Relaxed structures: amorphous Co72B22Mo6

A learned potential made each cell by melting and quenching, and DFT then relaxed it at 0 K.

A cell of the glass, with its volume free (22 B, 72 Co and 6 Mo atoms), relaxed in r2SCAN:
100
Lattice="9.974 0 0 0 9.974 0 0 0 9.974" pbc="T T T"
B 5.124 2.572 0.34
Co 4.072 6.738 0.292
Co 7.332 8.077 0.275
B 3.07 8.585 0.286
Co 3.103 2.704 0.542
Co 5.045 9.152 0.528
Co 1.776 6.909 0.736
Co 6.431 1.226 0.77
Co 8.579 2.237 0.94
Co 0.849 3.31 0.875
Co 4.746 4.417 0.926
B 1.604 1.273 0.989
Co 8.833 4.667 0.977
Co 1.196 9.215 0.996
Co 8.749 9.753 1.029
Mo 6.672 6.096 1.247
Co 9.402 7.162 1.174
B 0.63 5.475 1.547
B 6.728 9.386 1.607
Co 3.418 0.462 1.706
Co 2.714 4.951 1.891
Co 6.833 3.526 2.198
B 4.312 6.196 2.152
Co 3.343 8.079 2.252
Co 4.724 2.367 2.363
Co 0.115 1.061 2.609
B 9.89 8.752 2.595
Co 2.154 2.303 2.693
Co 7.809 8.236 2.749
Co 7.534 1.015 2.821
Co 1.167 7.107 3.005
Co 5.356 9.944 2.983
Co 8.923 3.147 3.097
Co 0.954 4.301 3.233
Co 5.478 7.412 3.204
Co 5.035 4.734 3.332
Mo 8.899 5.795 3.325
Co 1.926 9.66 3.307
B 6.721 5.731 3.403
B 8.919 9.793 3.727
Co 3.181 6.364 4.034
Co 3.681 1.215 4.257
Co 6.052 2.225 4.365
B 0.708 2.451 4.355
Mo 3.08 3.712 4.411
Co 9.377 8.016 4.623
Co 4.023 8.712 4.617
Co 7.176 7.092 4.749
Co 7.205 9.5 4.845
Co 8.453 1.755 4.926
Co 7.162 4.544 4.982
B 5.293 0.33 5.109
Co 0.409 0.453 5.092
Co 1.162 5.773 5.097
Co 1.618 8.239 5.14
B 2.41 0.095 5.334
Co 9.57 3.979 5.29
B 5.172 4.067 5.279
Co 5.046 6.118 5.455
B 8.809 6.093 5.61
Co 2.208 2.062 6.066
Co 4.627 2.502 6.351
Co 5.666 8.274 6.399
B 6.963 6.142 6.457
Co 3.102 7.35 6.455
B 0.027 8.745 6.456
Co 3.902 0.175 6.631
Co 6.459 0.895 6.624
Co 3.216 4.599 6.681
Co 8.118 7.896 6.735
Co 7.853 2.969 6.836
Co 0.064 2.152 6.869
Co 8.689 0.227 6.962
Co 0.416 6.847 6.953
Co 5.94 4.53 7.142
Co 0.954 4.411 7.205
Co 1.433 9.889 7.253
Co 8.588 5.201 7.412
B 3.348 1.755 7.764
B 6.113 2.569 7.778
B 2.116 6.056 7.772
Co 4.367 6.228 7.925
Co 4.204 8.613 8.343
Co 6.672 9.19 8.339
Co 6.844 6.486 8.402
Co 1.849 2.718 8.524
Co 4.366 3.482 8.601
Co 1.92 7.906 8.634
Co 5.055 1.094 8.733
Co 7.669 1.417 8.745
Co 9.424 3.379 8.849
Mo 9.378 8.364 8.84
Co 0.383 5.677 9.22
Co 2.775 0.401 9.282
Mo 0.161 0.979 9.268
B 5.409 5.368 9.313
B 5.598 7.572 9.344
Co 2.645 4.883 9.393
Mo 6.961 3.794 9.491
B 8.393 6.119 9.536

A cell of the glass, with its volume free (22 B, 72 Co and 6 Mo atoms), relaxed in r2SCAN:
100
Lattice="9.9815 0 0 0 9.9815 0 0 0 9.9815" pbc="T T T"
Co 2.226 0.113 0.006
Co 6.392 7.309 0.046
Co 4.945 1.042 0.091
Co 8.396 8.786 0.211
Co 9.122 2.948 0.4
Co 5.551 4.958 0.477
B 6.432 9.455 0.544
Co 2.342 7.688 0.711
B 0.459 8.839 0.719
Co 6.43 2.806 0.848
B 1.303 5.918 0.845
Co 3.793 3.065 1.02
Co 3.214 5.404 0.994
Co 9.936 0.794 1.213
Co 9.668 5.027 1.44
Co 2.194 1.534 1.878
B 8.155 1.799 1.884
Co 7.328 6.037 1.868
Co 3.981 9.613 1.917
Co 4.575 7.165 2.029
Co 9.954 7.262 2.037
Co 6.555 0.694 2.138
B 4.766 1.663 2.128
Co 6.697 8.311 2.196
Co 1.842 4.14 2.271
B 6.2 4.376 2.259
Co 1.56 9.164 2.369
Co 8.033 3.738 2.528
Co 0.096 2.74 2.621
Co 8.874 9.366 2.733
Co 4.366 4.733 2.916
Co 2.218 6.572 2.905
B 6.08 6.674 3.429
B 2.769 0.436 3.52
Co 5.94 2.718 3.457
Co 8.277 7.174 3.712
Co 0.735 0.858 3.759
Mo 3.305 2.661 3.787
Co 0.154 5.404 3.819
B 6.946 9.782 3.891
Co 4.8 0.567 3.966
Co 3.24 8.488 3.976
Co 8.195 1.417 4.067
B 2.288 4.742 4.134
Co 6.608 4.954 4.189
Co 0.63 8.097 4.264
Co 5.598 8.332 4.353
Co 8.746 3.681 4.712
Mo 4.234 6.189 4.849
Co 1.033 2.971 4.948
B 5.016 3.833 4.925
B 8.399 5.557 4.954
Co 8.517 9.146 5.202
Co 1.742 6.214 5.388
Co 2.632 0.821 5.546
B 4.354 9.472 5.626
Co 6.928 6.898 5.663
Co 6.285 0.11 5.935
Co 0.171 0.706 5.97
Co 4.632 1.981 5.952
Co 9.321 6.957 6.018
Mo 6.94 2.818 6.051
B 9.312 2.536 6.223
Mo 3.01 3.872 6.241
Co 2.716 8.294 6.157
B 0.687 8.576 6.238
Co 5.519 4.973 6.518
Co 0.261 4.641 6.551
Co 7.905 5.028 6.848
B 7.414 8.663 6.799
Mo 5.195 7.7 7.131
Co 8.143 0.908 7.224
Co 3.294 6.054 7.249
Co 1.162 2.543 7.449
Co 1.712 0.045 7.568
Co 4.199 0.002 7.598
Co 1.115 6.949 7.572
Co 9.34 8.851 7.695
B 9.362 5.987 7.929
Co 5.904 1.64 8.011
Co 8.804 3.035 8.129
Co 7.72 7.17 8.083
B 4.705 4.741 8.273
Co 3.286 1.936 8.407
Co 6.478 3.814 8.407
B 6.147 5.866 8.372
Co 2.877 8.168 8.457
Co 6.576 9.388 8.506
Co 9.941 0.919 8.887
Co 2.929 4.217 8.924
Co 0.621 4.705 9.037
B 0.95 8.77 9.007
B 4.813 3.143 9.238
B 2.192 6.19 9.184
Co 4.288 6.513 9.328
Mo 8.021 5.14 9.599
Co 9.946 7.048 9.638
Co 7.708 1.083 9.805
Co 1.439 2.573 9.945
Co 4.552 8.766 9.853

A cell of the glass, with its volume free (22 B, 72 Co and 6 Mo atoms), relaxed in r2SCAN:
100
Lattice="9.9819 0 0 0 9.9819 0 0 0 9.9819" pbc="T T T"
Co 7.214 3.193 0.119
Co 0.535 0.638 0.241
B 3.834 5.773 0.421
Co 1.835 5.426 0.805
Co 5.423 4.636 0.9
B 0 6.619 0.948
Co 9.054 2.403 1.127
Co 9.392 4.726 1.114
Co 7.521 6.706 1.123
Co 3.356 7.497 1.18
Co 4.24 0.357 1.29
Co 6.656 0.838 1.31
Co 5.546 8.376 1.347
Co 9.401 8.483 1.458
B 5.701 2.681 1.737
Co 3.48 2.913 1.829
Mo 1.815 9.602 2.061
Co 7.35 4.592 2.166
Co 1.12 2.246 2.25
Co 9.011 0.566 2.38
Co 3.599 5.399 2.461
Co 1.352 7.207 2.495
Co 5.88 6.353 2.832
Co 7.424 8.461 2.812
Co 9.032 6.411 2.934
Co 7.324 2.417 3.025
Co 1.344 4.633 2.991
B 3.824 9.686 3.178
Co 5.144 1.327 3.332
Co 9.217 3.691 3.289
B 7.035 0.433 3.377
Co 5.357 3.87 3.37
Co 3.967 7.713 3.426
B 5.562 9.176 3.41
Co 2.777 1.347 3.736
B 0.713 0.675 3.812
Co 9.563 8.822 3.928
B 4.458 5.675 4.348
B 0.524 7.078 4.344
Co 3.278 3.9 4.423
Co 7.337 5.157 4.422
Co 2.395 6.239 4.548
Mo 2.02 8.815 4.635
Co 8.653 1.095 4.66
Mo 0.824 2.63 4.966
Co 9.848 5.324 5.042
Co 8.061 7.238 4.996
Co 5.685 7.232 5.084
Co 6.826 9.373 5.094
Co 4.406 9.57 5.187
Co 6.483 1.8 5.251
B 1.671 4.591 5.336
Co 8.3 3.359 5.469
Co 4.243 2.147 5.56
B 3.596 7.491 5.622
Co 5.766 4.024 5.772
B 8.612 9.175 5.861
Co 0.323 0.215 6.04
Co 2.441 0.952 6.094
Co 0.014 7.795 6.174
Co 4.003 5.615 6.498
B 9.398 2.009 6.691
Co 2.459 3.551 6.813
Co 1.495 5.957 6.842
B 5.766 9.926 6.815
Co 6.515 5.964 6.851
Co 7.758 0.721 7.088
Co 8.806 5.88 7.118
B 4.378 3.585 7.177
Co 4.681 8.011 7.244
Co 0.095 3.848 7.334
Co 2.155 8.501 7.266
Co 5.664 1.977 7.549
Mo 7.344 8.222 7.496
Co 3.904 0.278 7.641
Co 7.678 3.342 7.629
Co 1.297 1.668 7.924
B 3.567 2.172 7.892
B 0.563 7.377 8.019
Co 9.911 9.451 8.155
B 1.743 4.642 8.325
Co 5.757 4.347 8.404
Co 2.832 6.569 8.722
Co 9.069 1.877 8.761
B 1.887 9.837 8.795
Co 5.877 9.726 8.99
B 7.014 1.454 9.059
Co 0.257 5.66 9.053
B 9.077 3.894 9.225
Co 7.704 5.417 9.168
Mo 5.421 6.791 9.228
Mo 3.488 3.928 9.295
Co 8.862 7.546 9.261
Co 3.584 8.896 9.428
Co 2.758 1.437 9.81
Co 0.999 3.251 9.835
B 7.017 8.257 9.846
Co 5.098 2.107 9.865
Co 1.227 8.053 9.871
Co 8.23 9.886 9.859

A cell of the glass, with its volume free (22 B, 72 Co and 6 Mo atoms), relaxed in r2SCAN:
100
Lattice="9.9807 0 0 0 9.9807 0 0 0 9.9807" pbc="T T T"
Co 5.233 7.183 0.193
Co 5.373 2.322 0.256
Co 3.452 5.625 0.324
B 8.804 1.459 0.495
B 3.38 7.919 0.713
Co 0.237 3.012 0.795
Mo 1.179 7.11 0.826
Co 8.364 7.397 0.78
Co 7.023 0.374 0.905
B 6.626 8.417 0.908
Co 8.078 4.938 1.073
B 0.086 5.107 1.114
Co 9.706 9.53 1.098
Co 3.161 3.235 1.203
Co 5.495 4.751 1.163
Co 7.461 2.714 1.496
Co 1.58 1.125 1.691
Co 4.111 1.014 2.007
Co 1.756 4.985 2.227
Co 3.862 6.708 2.332
Co 6.546 6.673 2.273
Co 5.242 8.762 2.344
Co 2.69 9.01 2.283
B 3.815 4.73 2.423
B 9.729 8.008 2.386
B 1.394 2.96 2.472
Co 8.912 1.226 2.566
Co 5.392 2.914 2.664
Co 7.832 8.789 2.738
Co 9.507 3.781 2.836
Co 9.293 6.116 2.908
Co 7.281 4.571 3.192
Co 6.426 0.726 3.264
Co 1.438 7.188 3.364
Co 0.564 9.692 3.392
B 3.529 7.942 3.81
Mo 3.048 3.226 3.897
Co 2.539 0.761 4.013
B 4.577 1.485 4.026
Co 5.11 4.932 3.975
B 0.878 4.978 4.014
Co 7.696 2.565 4.15
Co 0.508 2.136 4.218
Co 5.302 7.257 4.402
Co 9.361 8.088 4.454
Co 4.528 9.511 4.618
B 5.169 2.98 4.752
Mo 2.959 5.884 4.785
Mo 7.536 6.379 4.833
Co 2.145 8.604 5.019
Co 6.821 8.907 5.025
Mo 8.701 0.484 5.066
Co 9.118 4.155 5.184
Co 0.299 6.244 5.547
Co 6.149 1.366 5.633
B 1.9 2.094 5.656
Co 1.55 4.051 5.683
Co 6.571 4.14 5.682
Co 3.74 1.419 5.946
B 5.079 5.894 5.903
Co 1.047 0.321 6.073
Co 4.191 3.988 6.331
Co 3.866 7.676 6.447
Co 7.828 2.559 6.731
Co 8.62 8.133 6.653
Co 0.092 2.358 6.768
B 7.249 9.788 6.793
Co 6.353 7.261 6.894
Co 8.068 5.376 7.115
Co 1.358 7.881 7.069
Co 5.31 9.611 7.07
Co 2.545 5.488 7.364
Co 0.263 4.591 7.499
B 9.726 6.684 7.513
Co 8.968 0.383 7.568
Co 2.334 2.8 7.622
Co 2.999 9.763 7.63
Co 4.66 1.828 7.956
Co 6.189 3.774 8.047
Co 4.773 5.834 8.01
B 0.994 9.631 7.971
B 4.987 7.986 8.249
B 8.129 7.08 8.33
Co 6.846 1.226 8.532
B 1.172 6.481 8.593
B 0.658 3.015 8.737
Co 3.037 7.475 8.77
Co 7.072 8.725 8.795
Co 3.933 3.831 8.937
Co 9.721 8.358 8.917
Co 8.551 3.054 8.997
Co 6.854 5.822 9.222
Co 0.418 1.114 9.263
Co 9.365 5.774 9.303
B 8.497 9.977 9.504
Co 2.914 1.552 9.611
Co 1.542 4.622 9.555
Mo 4.648 9.638 9.76
B 6.844 3.803 9.896
Co 1.954 9.389 9.921
